Relaxed surfaces of TiV2C2 (R-3m)

Miller indices refer to the conventional cell with roughly a = 2.9 Å, c = 20.6 Å. A slab's termination, or an adsorbate's site, needn't be the most stable one. Unless it was free, the lattice is the bulk crystal's, which may come from another functional.

A (01-15) slab (12 C, 6 Ti and 12 V atoms), relaxed in LDA:
30
Lattice="2.9151 0 0 1.4576 8.0555 0 0 0 25.8875" pbc="T T F"
C 2.915 4.353 7.432
C 2.915 1.244 7.509
Ti 1.457 2.801 7.572
V 1.457 5.617 7.589
V 2.915 8.026 7.834
V 2.915 4.328 9.527
Ti 2.915 1.48 9.72
C 1.457 2.998 9.652
C 2.915 7.972 9.757
V 1.458 6.625 9.933
V 1.458 3.018 11.649
C 2.915 1.687 11.821
Ti 1.458 0.144 11.867
C 1.458 6.646 11.908
V 2.915 5.318 12.088
V 2.915 1.706 13.8
C 1.458 0.378 13.98
Ti 1.458 6.88 14.021
C 2.915 5.337 14.067
V 1.458 4.006 14.238
V 1.457 0.398 15.955
C 1.458 7.107 16.131
C 1.458 4.025 16.235
Ti 2.915 5.544 16.168
V 2.916 2.696 16.361
V 1.458 7.054 18.053
V 1.458 1.406 18.298
Ti 1.458 4.223 18.316
C 2.915 5.78 18.378
C 2.915 2.671 18.455

A (0001) slab (4 C, 2 Ti and 4 V atoms), relaxed in LDA:
10
Lattice="2.9151 0 0 -1.4576 2.5246 0 0 0 26.254" pbc="T T F"
V 0 0 7.407
C 1.458 0.842 8.356
Ti 0 1.683 9.703
C 0 0 10.994
V 1.458 0.842 12.023
V 0 1.683 14.231
C 0 0 15.26
Ti 1.458 0.842 16.551
C 0 1.683 17.898
V 0 0 18.847

A (01-18) slab (12 C, 6 Ti and 12 V atoms), relaxed in LDA:
30
Lattice="2.9151 0 0 0 9.6182 0 0 0 24.5902" pbc="T T F"
C 1.458 4.609 7.409
V 0 3.34 7.455
Ti 0 6.138 7.815
C 1.458 7.67 8.011
V 0 8.882 8.432
V 1.458 1.438 9.186
C 0 2.795 9.272
Ti 1.458 4.345 9.604
C 0 5.843 9.876
V 1.458 7.159 10.058
V 0 9.301 10.968
C 1.458 1.031 11.084
Ti 0 2.554 11.392
C 1.458 4.068 11.694
V 0 5.404 11.824
V 1.458 7.547 12.766
C 0 8.883 12.896
Ti 1.458 0.779 13.199
C 0 2.302 13.506
V 1.458 3.65 13.622
V 0 5.792 14.532
C 1.458 7.108 14.714
Ti 0 8.606 14.986
C 1.458 0.537 15.318
V 0 1.895 15.405
V 1.458 4.068 16.158
C 0 5.28 16.579
Ti 1.458 6.813 16.775
V 1.458 9.611 17.136
C 0 8.341 17.181

A (0 1 -1 11) slab (14 C, 7 Ti and 14 V atoms), relaxed in LDA:
35
Lattice="2.9151 0 0 1.4576 11.5271 0 0 0 25.4828" pbc="T T F"
V 2.915 2.861 7.451
C 1.458 4.104 7.619
Ti 2.915 5.532 8.271
C 1.458 7.002 8.718
V 1.458 0.671 8.92
C 2.915 1.945 9.152
V 2.915 8.141 9.303
Ti 1.458 3.449 9.736
C 2.915 4.892 10.252
V 1.458 10.126 10.39
V 1.458 6.16 10.644
C 2.915 11.446 10.675
Ti 2.915 1.398 11.235
C 1.458 2.844 11.761
V 2.915 8.125 11.883
V 2.915 4.14 12.097
C 1.458 9.438 12.213
Ti 2.915 10.89 12.741
C 2.915 0.815 13.27
V 1.458 6.113 13.386
V 1.458 2.128 13.6
C 2.915 7.409 13.722
Ti 1.458 8.855 14.248
V 2.915 4.093 14.839
C 2.915 10.334 14.808
V 2.915 0.127 15.093
C 1.458 5.361 15.231
Ti 2.915 6.804 15.747
V 1.458 2.112 16.18
C 1.458 8.308 16.331
V 2.915 9.583 16.563
C 2.915 3.251 16.765
Ti 1.458 4.722 17.212
C 2.915 6.149 17.863
V 1.458 7.392 18.031
